Relaxed point defects in TiMnSi2 (Pbam)

Each is one defect in a periodic cell, named by the atoms that it adds and removes. Nearby atoms may have rearranged, and its site needn't be the most stable one. Unless it was free, the lattice is the bulk crystal's, which may come from another functional.

As in place of one Ti atom (AsMn24Si48Ti23, net moment 0.4 μB), relaxed in r2SCAN:
96
Lattice="8.6318 0 7.7386 0 -9.4637 -7.7386 17.2635 -18.9274 -15.4771" pbc="T T T"
Si 18.701 -26.778 -20.514
Si 16.762 -24.818 -19.327
Mn 20.852 -26.059 -17.38
Mn 13.676 -21.275 -17.391
Ti 23.053 -27.956 -17.349
Ti 18.739 -24.098 -17.342
Ti 15.777 -23.219 -17.321
Si 24.76 -27.417 -15.484
Ti 23.019 -25.362 -15.487
Si 20.455 -24.636 -15.478
Si 17.596 -22.526 -15.48
Ti 15.807 -20.632 -15.478
Si 13.273 -20.063 -15.483
Mn 25.163 -26.012 -13.575
Mn 21.582 -23.661 -13.601
Mn 17.995 -21.317 -13.569
Ti 11.461 -19.334 -13.626
Mn 17.237 -18.942 -13.61
Ti 14.402 -18.504 -13.622
Si 20.133 -21.94 -12.789
Si 15.81 -20.659 -12.791
Si 10.074 -17.194 -12.787
Si 14.382 -15.936 -12.804
Si 22.627 -22.728 -11.61
Si 21.933 -20.11 -11.612
Si 18.312 -19.847 -11.622
Si 16.185 -18.009 -11.614
Si 12.584 -17.763 -11.618
Si 8.271 -15.359 -11.614
Si 11.898 -15.122 -11.617
Si 20.135 -21.93 -10.427
Si 24.445 -20.658 -10.425
Si 18.704 -17.185 -10.43
Si 14.395 -15.919 -10.436
Mn 12.221 -16.587 -9.661
Mn 5.041 -11.808 -9.656
Mn 9.357 -11.839 -9.663
Ti 20.094 -19.364 -9.606
Mn 17.254 -18.919 -9.633
Ti 14.42 -18.484 -9.606
Mn 16.518 -16.547 -9.642
Ti 10.1 -14.632 -9.626
Mn 12.951 -14.199 -9.625
Ti 7.152 -13.751 -9.606
Ti 14.389 -15.895 -7.75
Si 11.802 -15.175 -7.759
Ti 7.174 -11.156 -7.759
Si 9.738 -10.421 -7.751
Si 16.142 -17.95 -7.742
Si 21.243 -17.796 -7.739
Ti 18.709 -17.22 -7.739
Si 16.925 -15.327 -7.741
Si 14.063 -13.209 -7.741
Si 8.956 -13.059 -7.749
Ti 11.487 -12.487 -7.732
Si 4.648 -10.598 -7.745
Ti 18.737 -14.632 -5.876
Mn 12.967 -14.184 -5.867
Ti 15.794 -13.756 -5.881
Mn 8.625 -9.446 -5.863
Ti 5.793 -9.028 -5.879
Mn 20.84 -16.579 -5.834
Mn 16.533 -16.537 -5.831
Mn 9.354 -11.824 -5.841
Mn 13.681 -11.805 -5.836
Mn 3.589 -7.141 -5.832
Si 7.174 -11.169 -5.062
Si 5.773 -6.464 -5.062
Si 11.521 -12.367 -5.039
Si 14.018 -13.241 -3.871
Si 17.61 -13.029 -3.876
Si 13.294 -10.628 -3.878
Si 9.678 -10.361 -3.87
Si 7.581 -8.538 -3.875
Si 3.955 -8.329 -3.869
Si 3.524 -5.722 -3.805
Si 11.491 -12.483 -2.693
Si 15.809 -11.184 -2.697
Si 10.078 -7.742 -2.689
Si 5.777 -6.461 -2.679
Ti 11.462 -9.906 -1.869
Mn 8.623 -9.459 -1.882
Mn 7.897 -7.076 -1.917
Mn 4.326 -4.721 -1.862
Mn 0.731 -2.372 -1.901
Si 12.609 -8.336 -0.008
Ti 10.068 -7.769 -0.002
Si 8.299 -5.857 -0.006
Si 5.445 -3.748 0
Ti 2.865 -3.029 -0.002
Si 1.114 -0.973 0
Ti 7.152 -4.284 1.844
Mn 5.05 -2.349 1.905
Ti 2.846 -0.458 1.853
As 10.482 -5.31 2.192
Si 8.862 -3.48 3.887

As in place of one Mn atom (AsMn23Si48Ti24, net moment 1.8 μB), relaxed in r2SCAN:
96
Lattice="8.6318 0 7.7386 0 -9.4637 -7.7386 17.2635 -18.9274 -15.4771" pbc="T T T"
Mn 16.556 -26.114 -21.282
Si 16.93 -24.821 -19.351
Ti 23.041 -27.961 -17.364
Mn 20.843 -26.044 -17.393
Mn 13.678 -21.274 -17.396
Ti 18.745 -24.103 -17.341
Ti 15.787 -23.209 -17.332
Si 24.707 -27.343 -15.565
Ti 23.019 -25.35 -15.477
Si 20.464 -24.638 -15.479
Si 17.603 -22.502 -15.456
Ti 15.809 -20.617 -15.485
Si 13.271 -20.063 -15.487
Mn 21.579 -23.659 -13.593
As 17.264 -18.927 -13.595
Ti 14.419 -18.512 -13.622
Mn 17.971 -21.204 -13.544
Si 20.121 -21.932 -12.797
Si 10.087 -17.198 -12.79
Si 14.406 -15.923 -12.797
Si 15.707 -20.796 -12.727
Si 22.637 -22.724 -11.608
Si 21.922 -20.091 -11.61
Si 12.606 -17.764 -11.61
Si 8.295 -15.361 -11.629
Si 11.89 -15.131 -11.608
Si 18.529 -20.051 -11.488
Si 15.998 -17.804 -11.488
Si 20.128 -21.933 -10.417
Si 24.446 -20.649 -10.429
Si 18.704 -17.223 -10.415
Si 14.399 -15.922 -10.417
Mn 17.264 -18.927 -9.675
Mn 12.218 -16.58 -9.658
Mn 5.053 -11.811 -9.655
Ti 20.125 -19.359 -9.566
Mn 16.549 -16.512 -9.624
Ti 10.108 -14.646 -9.593
Mn 12.948 -14.196 -9.63
Ti 7.15 -13.752 -9.602
Mn 9.346 -11.879 -9.624
Si 16.161 -17.964 -7.751
Si 9.734 -10.427 -7.751
Si 21.255 -17.792 -7.738
Ti 18.719 -17.213 -7.732
Ti 14.409 -15.902 -7.733
Si 16.943 -15.31 -7.727
Si 11.836 -15.175 -7.744
Si 14.059 -13.216 -7.744
Si 8.952 -13.081 -7.727
Ti 11.486 -12.489 -7.733
Ti 7.176 -11.178 -7.732
Si 4.64 -10.599 -7.738
Ti 18.742 -14.634 -5.879
Mn 12.948 -14.196 -5.863
Ti 15.791 -13.767 -5.897
Ti 2.844 -9.88 -5.884
Ti 11.459 -9.905 -5.884
Mn 8.632 -9.464 -5.858
Ti 5.805 -9.023 -5.884
Mn 20.863 -16.585 -5.827
Mn 16.536 -16.548 -5.834
Mn 9.359 -11.843 -5.834
Mn 13.641 -11.812 -5.843
Si 11.485 -12.474 -5.055
Si 7.177 -11.193 -5.052
Si 5.778 -6.453 -5.055
Si 1.556 -7.595 -4.989
Si 13.998 -13.276 -3.886
Si 17.597 -13.034 -3.874
Si 13.205 -10.658 -3.869
Si 9.672 -10.39 -3.868
Si 7.592 -8.538 -3.868
Si 4.058 -8.27 -3.869
Si 3.266 -5.651 -3.886
Si 11.499 -12.473 -2.693
Si 15.823 -11.169 -2.676
Si 10.081 -7.742 -2.69
Si 5.764 -6.455 -2.693
Ti 11.486 -9.894 -1.886
Mn 8.632 -9.464 -1.858
Mn 7.908 -7.051 -1.935
Mn 4.316 -4.732 -1.891
Mn 0.724 -2.412 -1.935
Ti 14.402 -9.032 -1.828
Si 1.188 -1.048 -0.088
Si 12.624 -8.328 -0.01
Ti 10.086 -7.774 -0.008
Si 8.292 -5.889 0.021
Si 5.431 -3.754 -0.002
Ti 2.876 -3.041 0
Ti 10.104 -5.161 1.842
Mn 12.255 -7.115 1.896
Ti 7.154 -4.294 1.859
Mn 5.032 -2.342 1.912
Si 8.969 -3.567 3.848

As in place of one Si atom (AsMn24Si47Ti24), relaxed in r2SCAN:
96
Lattice="8.6318 0 7.7386 0 -9.4637 -7.7386 17.2635 -18.9274 -15.4771" pbc="T T T"
Si 16.772 -24.756 -19.333
Mn 20.842 -26.039 -17.4
Ti 18.738 -24.103 -17.357
Mn 13.679 -21.274 -17.386
Ti 23.072 -27.958 -17.326
Ti 15.781 -23.209 -17.327
Si 24.787 -27.416 -15.473
Ti 23.032 -25.362 -15.472
Si 20.462 -24.628 -15.482
Si 17.601 -22.527 -15.478
Ti 15.813 -20.631 -15.474
Si 13.278 -20.059 -15.479
Mn 25.151 -26.004 -13.555
Mn 21.578 -23.659 -13.596
Mn 17.994 -21.311 -13.566
Mn 17.25 -18.932 -13.582
Ti 14.419 -18.491 -13.623
Si 20.131 -21.938 -12.789
Si 15.812 -20.662 -12.786
Si 10.082 -17.201 -12.787
Si 14.381 -15.92 -12.79
Si 22.619 -22.732 -11.607
Si 21.914 -20.103 -11.605
Si 18.331 -19.939 -11.591
Si 16.136 -18.026 -11.588
Si 12.586 -17.761 -11.609
Si 8.272 -15.362 -11.609
Si 11.894 -15.121 -11.609
Si 20.13 -21.933 -10.425
Si 24.451 -20.654 -10.427
Si 18.716 -17.198 -10.406
Si 14.394 -15.926 -10.421
Mn 16.548 -16.543 -9.665
Ti 20.107 -19.354 -9.62
Mn 17.278 -18.924 -9.64
Ti 14.418 -18.493 -9.587
Mn 12.216 -16.58 -9.648
Ti 10.112 -14.635 -9.602
Mn 12.949 -14.196 -9.621
Ti 7.158 -13.755 -9.595
Mn 9.36 -11.857 -9.642
Mn 5.051 -11.807 -9.648
Si 16.161 -17.954 -7.749
Si 21.249 -17.79 -7.747
Ti 18.721 -17.22 -7.714
Ti 14.404 -15.902 -7.736
Si 16.933 -15.33 -7.745
Si 11.837 -15.163 -7.736
Si 14.06 -13.22 -7.736
Si 8.969 -13.066 -7.732
Ti 11.496 -12.488 -7.739
Ti 7.184 -11.168 -7.736
Si 4.648 -10.599 -7.735
Si 9.752 -10.433 -7.745
Ti 18.741 -14.634 -5.876
Mn 12.955 -14.192 -5.854
Ti 15.791 -13.755 -5.881
Ti 11.471 -9.899 -5.878
Mn 8.637 -9.464 -5.858
Ti 5.809 -9.026 -5.888
Mn 20.846 -16.58 -5.833
Mn 16.539 -16.543 -5.832
Mn 9.368 -11.846 -5.827
Mn 13.68 -11.807 -5.828
Si 11.506 -12.463 -5.051
As 1.463 -7.729 -5.074
Si 5.784 -6.447 -5.052
Si 7.188 -11.19 -5.048
Si 14.011 -13.265 -3.868
Si 17.621 -13.038 -3.869
Si 13.293 -10.632 -3.869
Si 9.689 -10.394 -3.869
Si 7.595 -8.535 -3.871
Si 4.118 -8.273 -3.853
Si 3.299 -5.59 -3.853
Si 11.506 -12.471 -2.685
Si 15.819 -11.188 -2.686
Si 10.082 -7.737 -2.695
Si 5.77 -6.453 -2.68
Ti 11.47 -9.902 -1.863
Mn 8.637 -9.463 -1.882
Mn 7.905 -7.078 -1.91
Mn 4.328 -4.726 -1.874
Mn 0.736 -2.383 -1.909
Si 12.62 -8.331 -0.001
Ti 10.089 -7.757 -0.036
Si 8.298 -5.866 0.004
Si 5.432 -3.753 0.003
Ti 2.865 -3.024 0.001
Si 1.118 -0.971 0.005
Mn 12.251 -7.117 1.914
Ti 10.113 -5.163 1.872
Ti 7.153 -4.288 1.857
Mn 5.048 -2.345 1.914
Ti 2.848 -0.439 1.873
Si 9.021 -3.566 3.87
